Relaxed surfaces of SbLaSe (P4/nmm)

Miller indices refer to the conventional cell with roughly a = 4.3 Å, c = 9.1 Å. A slab's termination, or an adsorbate's site, needn't be the most stable one. Unless it was free, the lattice is the bulk crystal's, which may come from another functional.

A (100) slab with Se2 beyond the crystal's formula (6 La, 6 Sb and 8 Se atoms), relaxed in r2SCAN+rVV10:
20
Lattice="4.2508 0 0 0 9.2539 0 0 0 30.5176" pbc="T T F"
Se 3.188 7.206 8.269
Sb 3.188 0.156 9.636
Se 1.063 3.292 10.045
La 1.063 6.134 10.059
Sb 1.063 9.07 11.648
La 3.188 2.751 12.051
Se 3.188 5.772 12.174
Se 1.063 3.411 14.204
La 1.063 6.504 14.228
Sb 3.188 0.016 14.273
Sb 1.063 9.238 16.245
La 3.188 2.75 16.29
Se 3.188 5.843 16.313
Se 1.063 3.482 18.343
La 1.063 6.503 18.467
Sb 3.188 0.184 18.87
La 3.188 3.12 20.459
Se 3.188 5.962 20.472
Sb 1.063 9.097 20.882
Se 1.063 2.048 22.248

A (100) slab with La2Se4 beyond the crystal's formula (10 La, 8 Sb and 12 Se atoms), relaxed in r2SCAN+rVV10:
30
Lattice="8.5015 0 0 0 9.2539 0 0 0 26.2669" pbc="T T F"
Se 1.041 3.5 7.824
Se 5.242 1.829 8.242
La 1.052 6.293 8.22
Sb 0.879 0.006 9.718
Sb 5.291 8.993 9.8
La 7.511 2.855 9.924
La 3.022 2.798 9.985
Se 3.191 5.824 10.002
Se 7.423 5.856 10.015
Sb 7.392 0.064 11.76
Sb 3.276 0.031 11.954
Se 5.296 3.41 12.03
Se 1.038 3.464 12.14
La 5.304 6.437 12.13
La 1.089 6.626 12.127
La 7.413 2.628 14.14
La 3.197 2.817 14.137
Se 7.464 5.79 14.127
Se 3.205 5.844 14.237
Sb 5.226 9.223 14.312
Sb 1.109 9.19 14.507
Se 1.078 3.397 16.252
Se 5.311 3.43 16.264
La 0.991 6.399 16.343
La 5.48 6.456 16.282
Sb 3.211 0.261 16.467
Sb 7.622 9.247 16.549
La 7.45 2.96 18.047
Se 3.259 7.425 18.025
Se 7.461 5.754 18.443

A (100) slab with La4Se6 beyond the crystal's formula (12 La, 8 Sb and 14 Se atoms), relaxed in r2SCAN+rVV10:
34
Lattice="8.5015 0 0 0 9.2539 0 0 0 30.5176" pbc="T T F"
Se 7.434 7.708 8.831
Se 1.052 3.447 9.966
Se 5.324 3.443 9.969
La 0.928 6.293 10.187
La 5.444 6.288 10.19
La 3.185 2.84 11.924
La 7.441 2.764 11.905
Se 3.186 5.893 12.141
Sb 1.07 9.166 12.07
Sb 5.304 9.168 12.075
Se 7.439 5.781 12.251
Sb 3.186 0.042 14.007
Sb 7.438 0.033 13.988
Se 1.069 3.442 14.142
Se 5.308 3.445 14.135
La 1.077 6.517 14.338
La 5.299 6.526 14.335
La 3.203 2.728 16.182
La 7.424 2.736 16.179
Se 3.194 5.808 16.382
Se 7.433 5.812 16.376
Sb 1.063 9.221 16.53
Sb 5.315 9.212 16.511
Se 1.062 3.473 18.266
Sb 3.198 0.086 18.443
Sb 7.431 0.088 18.448
Se 5.316 3.36 18.377
La 5.316 6.413 18.594
La 1.06 6.49 18.612
La 3.057 2.966 20.328
La 7.574 2.961 20.331
Se 3.178 5.811 20.549
Se 7.449 5.807 20.552
Se 1.068 1.546 21.687

A (100) slab with Se2 beyond the crystal's formula (10 La, 10 Sb and 12 Se atoms), relaxed in r2SCAN+rVV10:
32
Lattice="4.2508 0 0 0 18.5078 0 0 0 30.5176" pbc="T T F"
Se 3.188 7.527 8.218
Sb 3.188 9.732 9.56
La 1.063 6.243 9.935
Se 1.063 3.439 10
Sb 1.063 9.404 11.521
La 3.188 2.818 12.026
Se 3.188 5.961 12.034
Se 3.188 14.923 12.11
Sb 1.063 18.446 12.097
La 3.188 12.164 12.365
Sb 3.188 0.078 14.028
La 1.063 6.547 14.081
La 1.063 15.731 14.103
Se 1.063 3.537 14.205
Sb 3.188 9.305 14.293
Se 1.063 12.599 14.313
Se 3.188 5.909 16.205
Sb 1.063 9.202 16.225
Se 3.188 14.971 16.312
La 3.188 2.777 16.415
La 3.188 11.961 16.437
Sb 1.063 18.429 16.49
La 1.063 6.344 18.153
Sb 3.188 0.062 18.421
Se 1.063 3.585 18.407
Se 1.063 12.547 18.484
La 1.063 15.69 18.492
Sb 3.188 9.103 18.996
Se 3.188 15.069 20.517
La 3.188 12.265 20.583
Sb 1.063 8.776 20.958
Se 1.063 10.981 22.3

A (100) slab with La2Se6 beyond the crystal's formula (10 La, 8 Sb and 14 Se atoms), relaxed in r2SCAN+rVV10:
32
Lattice="8.5015 0 0 0 9.2539 0 0 0 28.3923" pbc="T T F"
Se 0.888 1.863 8.486
Se 5.489 1.863 8.486
Sb 7.439 0.168 8.993
La 7.439 3.467 10.039
Se 3.188 5.903 10.04
Se 7.439 6.288 9.998
La 3.188 3.013 10.069
Sb 7.439 0.237 11.936
Sb 3.188 0.204 12.042
La 1.103 6.652 12.041
La 5.273 6.652 12.041
Se 1.053 3.586 12.137
Se 5.323 3.586 12.137
Sb 1.205 0.143 14.196
Sb 5.171 0.143 14.196
La 3.188 2.916 14.196
La 7.439 2.867 14.196
Se 3.188 5.969 14.196
Se 7.439 5.99 14.196
Se 1.053 3.586 16.256
Se 5.323 3.586 16.256
Sb 3.188 0.204 16.35
La 1.103 6.652 16.352
La 5.273 6.652 16.352
Sb 7.439 0.237 16.456
La 3.188 3.013 18.323
La 7.439 3.467 18.353
Se 3.188 5.903 18.352
Se 7.439 6.288 18.394
Sb 7.439 0.168 19.399
Se 0.888 1.863 19.907
Se 5.489 1.863 19.907

A (100) slab with Sb2 beyond the crystal's formula (10 La, 12 Sb and 10 Se atoms), relaxed in r2SCAN+rVV10:
32
Lattice="8.5015 0 0 4.2508 9.2539 0 0 0 26.2669" pbc="T T F"
Sb 7.486 9.213 7.764
Sb 11.64 9.212 7.767
Se 5.315 5.737 7.86
La 5.32 2.884 8.117
Sb 1.063 0.101 9.609
Sb 9.562 9.118 9.696
Se 3.218 3.457 10.002
Se 7.4 3.455 10.022
La 3.325 6.472 9.968
La 7.296 6.47 9.962
La 9.575 2.758 11.994
Se 9.574 5.823 12.018
La 5.291 2.759 12.115
Se 5.301 5.849 12.113
Sb 7.427 9.245 12.161
Sb 11.701 9.225 12.153
Sb 1.052 0.029 14.114
Sb 5.325 0.008 14.106
Se 3.178 3.431 14.248
Se 7.451 3.405 14.154
La 7.461 6.495 14.152
La 3.177 6.495 14.273
Se 5.352 5.799 16.244
La 5.456 2.784 16.305
La 9.428 2.782 16.299
Se 9.534 5.797 16.265
Sb 3.191 0.136 16.571
Sb 11.689 9.153 16.658
La 7.432 6.369 18.15
Se 7.437 3.517 18.407
Sb 1.112 0.042 18.499
Sb 5.266 0.041 18.502

A (100) slab with Sb4 beyond the crystal's formula (10 La, 14 Sb and 10 Se atoms), relaxed in r2SCAN+rVV10:
34
Lattice="8.5015 0 0 0 9.2539 0 0 0 30.5176" pbc="T T F"
Sb 5.343 1.445 8.332
Sb 3.303 9.223 9.748
Sb 7.31 9.241 9.749
Se 5.338 3.514 9.947
La 5.314 6.489 10.194
Sb 5.28 -0.001 11.902
Sb 1.128 0.133 12.004
Se 3.223 5.776 12.057
Se 7.404 5.769 12.058
La 3.276 2.748 12.18
La 7.383 2.724 12.179
Sb 3.097 0.015 14.146
La 1.051 6.533 14.067
Sb 7.507 0.005 14.211
Se 1.053 3.45 14.206
La 5.317 6.555 14.193
Se 5.337 3.402 14.251
La 3.185 2.699 16.325
Se 7.449 5.804 16.311
Se 3.164 5.851 16.267
Sb 0.994 9.249 16.306
Sb 5.404 9.239 16.372
La 7.451 2.721 16.45
La 1.119 6.53 18.339
La 5.225 6.506 18.337
Se 1.098 3.485 18.46
Se 5.278 3.477 18.461
Sb 7.374 9.121 18.514
Sb 3.221 0.001 18.616
La 3.188 2.764 20.324
Se 3.163 5.74 20.571
Sb 1.191 0.013 20.769
Sb 5.199 0.031 20.77
Sb 3.158 7.809 22.185

A (100) slab with Sb4 beyond the crystal's formula (10 La, 14 Sb and 10 Se atoms), relaxed in r2SCAN+rVV10:
34
Lattice="8.5015 0 0 0 9.2539 0 0 0 30.5176" pbc="T T F"
Sb 5.441 1.454 8.389
Sb 3.382 0.038 9.708
Sb 7.366 9.185 9.891
Se 5.317 3.534 9.964
La 5.301 6.512 10.218
Sb 5.293 0.003 12.005
Sb 1.06 0.133 11.975
Se 3.224 5.767 12.072
Se 7.413 5.783 12.057
La 3.255 2.717 12.168
La 7.362 2.745 12.185
Sb 7.516 0.007 14.133
La 1.06 6.551 14.086
Sb 3.158 0 14.223
Se 5.323 3.401 14.247
Se 1.049 3.457 14.202
La 5.335 6.531 14.197
Sb 5.343 0 16.295
La 3.166 2.723 16.32
Se 7.452 5.797 16.315
Se 3.179 5.852 16.271
La 7.441 2.703 16.432
Sb 0.985 9.247 16.385
La 1.139 6.509 18.333
La 5.247 6.537 18.35
Se 5.278 3.486 18.445
Se 1.088 3.471 18.461
Sb 7.441 9.121 18.543
Sb 3.209 9.251 18.513
La 3.201 2.742 20.299
Sb 1.136 0.069 20.626
Se 3.184 5.72 20.553
Sb 5.12 9.216 20.81
Sb 3.061 7.799 22.129

A (100) slab with Sb6 beyond the crystal's formula (8 La, 14 Sb and 8 Se atoms), relaxed in r2SCAN+rVV10:
30
Lattice="8.5015 0 0 0 9.2539 0 0 0 28.3923" pbc="T T F"
Sb 3.188 0.534 7.789
Sb 1.165 8.836 9.535
Sb 5.211 8.836 9.535
Sb 7.439 1.481 9.975
Se 3.188 5.71 10.004
La 3.188 2.83 10.202
Sb 3.188 9.197 11.868
Se 1.047 3.389 12.114
Se 5.329 3.389 12.114
La 1.188 6.406 12.072
La 5.188 6.406 12.072
Sb 7.439 9.02 12.215
La 3.188 2.668 14.196
La 7.439 2.683 14.196
Se 3.188 5.786 14.196
Se 7.439 5.792 14.196
Sb 1.181 9.186 14.196
Sb 5.196 9.186 14.196
Sb 7.439 9.02 16.177
Se 1.047 3.389 16.278
Se 5.329 3.389 16.278
La 1.188 6.406 16.32
La 5.188 6.406 16.32
Sb 3.188 9.197 16.524
La 3.188 2.83 18.191
Sb 7.439 1.481 18.417
Se 3.188 5.71 18.389
Sb 1.165 8.836 18.857
Sb 5.211 8.836 18.857
Sb 3.188 0.534 20.603

A (100) slab with Sb4 beyond the crystal's formula (5 La, 9 Sb and 5 Se atoms), relaxed in r2SCAN+rVV10:
19
Lattice="4.2508 0 0 0 9.2539 0 0 0 32.643" pbc="T T F"
Sb 3.188 0.808 9.375
Sb 1.063 8.138 9.627
Sb 1.063 0.333 12.035
Se 3.188 5.787 12.06
La 3.188 2.928 12.25
La 1.063 6.459 14.113
Sb 3.188 9.216 14.127
Se 1.063 3.39 14.249
La 3.188 2.622 16.322
Se 3.188 5.755 16.322
Sb 1.063 9.203 16.322
Se 1.063 3.39 18.394
La 1.063 6.459 18.53
Sb 3.188 9.216 18.516
La 3.188 2.928 20.393
Sb 1.063 0.333 20.608
Se 3.188 5.787 20.583
Sb 1.063 8.138 23.016
Sb 3.188 0.808 23.268

A (100) slab (10 La, 10 Sb and 10 Se atoms), relaxed in r2SCAN+rVV10:
30
Lattice="4.2508 0 0 0 18.5078 0 0 0 26.2669" pbc="T T F"
Sb 3.188 0.046 7.708
Se 1.063 12.873 7.906
La 1.063 15.673 8.082
Sb 1.063 0.067 9.681
Se 3.188 5.602 9.917
La 3.188 12.112 9.938
Sb 1.063 9.237 9.95
Se 3.188 15.195 10.04
La 3.188 2.785 10.081
La 1.063 6.437 11.88
Sb 3.188 9.331 11.886
Se 1.063 3.336 12.069
Se 1.063 12.772 12.13
La 1.063 15.789 12.118
Sb 3.188 0.005 12.15
La 3.188 2.719 14.149
Se 3.188 5.735 14.137
Sb 1.063 18.503 14.117
Se 3.188 15.172 14.198
Sb 1.063 9.177 14.38
La 3.188 12.071 14.386
Se 1.063 3.313 16.227
La 1.063 15.723 16.186
La 1.063 6.396 16.329
Sb 3.188 9.271 16.317
Se 1.063 12.906 16.35
Sb 3.188 18.441 16.586
La 3.188 2.835 18.185
Se 3.188 5.635 18.36
Sb 1.063 18.462 18.559

A (100) slab (8 La, 8 Sb and 8 Se atoms), relaxed in r2SCAN+rVV10:
24
Lattice="4.2508 0 0 0 9.2539 0 0 0 30.5176" pbc="T T F"
Sb 3.188 9.034 7.718
Se 1.063 3.461 7.807
La 1.063 6.271 8.119
Sb 1.063 9.131 9.69
La 3.188 2.701 9.763
Se 3.188 5.755 10.091
Se 1.063 3.385 12.018
Sb 3.188 9.24 12.111
La 1.063 6.462 12.172
La 3.188 2.749 14.131
Sb 1.063 9.239 14.08
Se 3.188 5.816 14.255
Se 1.063 3.438 16.262
Sb 3.188 0.015 16.438
La 1.063 6.505 16.386
La 3.188 2.792 18.346
Sb 1.063 0.014 18.406
Se 3.188 5.869 18.5
Se 1.063 3.499 20.427
Sb 3.188 0.122 20.827
La 1.063 6.552 20.755
La 3.188 2.983 22.399
Se 3.188 5.793 22.711
Sb 1.063 0.22 22.8

A (100) slab with La2Se2 beyond the crystal's formula (12 La, 10 Sb and 12 Se atoms), relaxed in r2SCAN+rVV10:
34
Lattice="8.5015 0 0 4.2508 9.2539 0 0 0 28.3923" pbc="T T F"
Se 9.564 5.84 7.87
La 9.564 3.024 8.233
Sb 5.313 9.165 9.738
Sb 9.564 9.244 9.909
Se 3.183 3.454 9.994
Se 7.444 3.454 9.994
La 3.06 6.49 10.059
La 7.567 6.49 10.059
Sb 7.439 9.227 11.946
Sb 11.689 9.227 11.946
Se 5.313 5.803 12.043
La 5.313 2.702 12.057
La 9.564 2.678 12.143
Se 9.564 5.797 12.146
Se 3.202 3.418 14.196
Se 7.425 3.418 14.196
La 3.216 6.549 14.196
La 7.411 6.549 14.196
Sb 5.313 9.216 14.196
Sb 9.564 9.242 14.196
La 9.564 2.678 16.25
Se 9.564 5.797 16.247
La 5.313 2.702 16.336
Se 5.313 5.803 16.349
Sb 7.439 9.227 16.447
Sb 11.689 9.227 16.447
La 3.06 6.49 18.333
La 7.567 6.49 18.333
Se 3.183 3.454 18.398
Se 7.444 3.454 18.398
Sb 9.564 9.244 18.483
Sb 5.313 9.165 18.654
La 9.564 3.024 20.159
Se 9.564 5.84 20.522
